BaSc2S4 (Fd-3m)

This crystal was built from BaSc2O4 (Fd-3m; itself a constructed crystal) by replacing O by S.

How was it computed?
Our DFT code relaxed the cell in r2SCAN, with our DFT code's soft PAW datasets, plane waves to 500 eV, Gaussian smearing of 0.02 eV. That geometry also served for the hybrid HSE06 (VASP) and the hybrid DD-r2SCANH+SOC (our DFT code). A copy was also relaxed with PBEsol (our DFT code).

Computing times, on virtual CPUs of a shared AMD EPYC server
Method | k-points | One run
r2SCAN (our DFT code) | 4×4×4 | 33 s on 1 CPU
PBEsol (our DFT code) | 4×4×4 | 18 s on 1 CPU
HSE06 (VASP) | 2×2×2 | not given
DD-r2SCANH+SOC (our DFT code) | 2×2×2 | 1.8 min on 4 CPUs
HSE06+BSE (VASP) | 4×4×4 | not given
One run is the wall time to compute the 14-atom cell from scratch, at fixed geometry with those k-points, plus any analysis of its bands, orbitals and charges, which differs between methods. One run of DD-r2SCANH+SOC (our DFT code) leaves out the run for its permittivity. The time of a method with +BSE in its name includes its semilocal bands and screening, but not the run whose gap it borrows.

The formation energy's elemental references include the S8 molecule. DD-r2SCANH is a dielectric-dependent global hybrid on r2SCAN, whose share of exact exchange is 1/ε∞. By the cell's electronic permittivity in r2SCAN, 1/ε∞ is 18.2%.

Where are the atoms?
The crystal is cubic, Fd-3m (No. 227, origin choice 1), with a = 11.430 Å. Its sites are S 32e (0.1037, 0.1037, 0.3963); Sc 16d (0.1250, 0.1250, 0.6250); Ba 8a (0, 0, 0). Ba has 4 S at 2.90 Å; Sc has 6 S at 2.64 Å.

What does the calculation predict?
Property | Method and value
Band gap (eV) | r2SCAN gives 2.04, HSE06 gives 2.81, PBEsol gives 1.60, DD-r2SCANH+SOC gives 3.26
Formation energy (eV/atom) | r2SCAN gives −2.162, PBEsol gives −1.909
Volume per atom (Å³) | r2SCAN gives 26.67, PBEsol gives 25.81
Mean static permittivity | r2SCAN gives 18.8, PBEsol gives 19.4
Harmonic-mean electron mass (m_e) | r2SCAN gives 0.707, PBEsol gives 0.645
Harmonic-mean hole mass (m_e) | r2SCAN gives 0.93, PBEsol gives 0.83
Long-wavelength refractive index | r2SCAN gives 2.34, PBEsol gives 2.50

In r2SCAN the gap is indirect; the valence edge is mainly S p; the conduction edge is mainly Sc d. Excitons were added by the Bethe-Salpeter equation (HSE06+BSE, in VASP), on r2SCAN bands moved rigidly to the gap of HSE06. In tests, such excitons' binding energies lay 10 to 90% above those of published calculations. The ions are held still. In a polar crystal their screening weakens the real binding, at times severalfold if it is well under 1 eV. The equation's k-mesh and limited bands can put its refractive index 5% off, or 10% near the absorption edge. HSE06's gap is often 1 to 3 eV too narrow in a wide-gap crystal, and about 1 eV in a thin film, which puts the excitons too low by as much, and an index up to 15% too high. In HSE06+BSE, the lowest direct exciton's binding energy is 0.44 eV, the lowest bright exciton's energy is 2.65 eV and the mean refractive index at 589 nm is 2.67. The binding energy counts from the smallest direct gap, and that exciton is dark or weak.

What is known of its stability?
At 0 K, r2SCAN finds no imaginary vibration at the zone centre, though PBEsol finds it unstable against strain.